Relaxed structures: P63/mmc MoS2(0001) on P63/mmc Al5C3N(0001)

1 cell of MoS2(0001) on 1 of Al5C3N(0001), with [2-1-10] along [11-20]; the film is strained by +4.7% and +4.7% in the plane and −1.9% along its normal. The learned potential PET-MAD placed the film on the substrate, for up to three pairs of terminations. DFT then relaxed up to 6 Å on each side of the interface, with the rest of the substrate held and the rest of the film rigid, and the same atoms of each slab alone.

The interface (10 Al, 6 C, 4 Mo, 2 N and 8 S atoms), relaxed in r2SCAN+rVV10:
30
Lattice="3.3223 0 0 -1.6611 2.8772 0 0 0 56" pbc="T T F"
N -1.659 2.874 6.623
Al 1.663 0.956 6.762
Al 1.663 2.873 8.653
C 1.663 0.955 8.973
Al 1.661 0.959 10.885
C 0 0 11.875
Al 0 1.918 12.867
C 0 1.918 14.782
Al 0 0 15.074
N 0 0 17.064
Al 0 1.918 17.064
Al 0 0 19.055
C 0 1.918 19.347
Al 0.001 1.918 21.266
C -1.659 2.877 22.255
Al 1.663 0.959 23.262
C 1.662 0.96 25.196
Al 3.312 0.007 25.54
S 0 0.004 28.128
Mo 0 1.922 29.623
S 0 0.004 31.128
S 0.006 1.919 34.205
Mo 0.007 0.001 35.721
S 0.006 1.918 37.236
S -1.659 2.876 40.292
Mo 0.003 1.917 41.808
S -1.659 2.875 43.325
S 0.003 1.922 46.367
Mo 0.004 0.003 47.884
S 0.004 1.921 49.399

The strained slab of P63/mmc MoS2(0001) alone (4 Mo and 8 S atoms), relaxed in r2SCAN+rVV10:
12
Lattice="3.3223 0 0 -1.6611 2.8772 0 0 0 34.56" pbc="T T F"
S 0.012 0 6.635
Mo 0.012 1.918 8.145
S 0.012 0 9.656
S 0.012 1.915 12.72
Mo -1.649 2.874 14.236
S 0.011 1.914 15.752
S -1.653 2.872 18.808
Mo 0.008 1.913 20.324
S -1.654 2.871 21.84
S 0.009 1.918 24.883
Mo -1.652 2.877 26.399
S 0.009 1.917 27.914

The interface (10 Al, 6 C, 4 Mo, 2 N and 8 S atoms), relaxed in r2SCAN+rVV10:
30
Lattice="3.3223 0 0 -1.6611 2.8772 0 0 0 56" pbc="T T F"
Al 1.66 2.876 6.617
C -0.001 1.917 6.861
Al 0.003 1.916 8.803
C -1.66 2.875 9.809
Al 1.661 0.958 10.794
C 1.661 0.959 12.708
Al 0 0 13
N 0 0 14.99
Al 1.661 0.959 14.99
Al 0 0 16.98
C 1.661 0.959 17.272
Al 1.661 0.959 19.188
C 0 0 20.179
Al 0 1.918 21.181
C 0.003 1.918 23.094
Al -1.655 2.875 23.423
N 0.003 0.001 25.424
Al 0.003 1.919 25.363
S 0 1.918 28.124
Mo 1.661 0.959 29.624
S 0 1.918 31.135
S 1.668 0.97 34.23
Mo 0.007 1.929 35.745
S 1.668 0.969 37.261
S 0.003 1.927 40.318
Mo 1.664 0.968 41.833
S 0.002 1.926 43.35
S 1.665 0.973 46.392
Mo 0.004 1.931 47.909
S 1.666 0.972 49.424
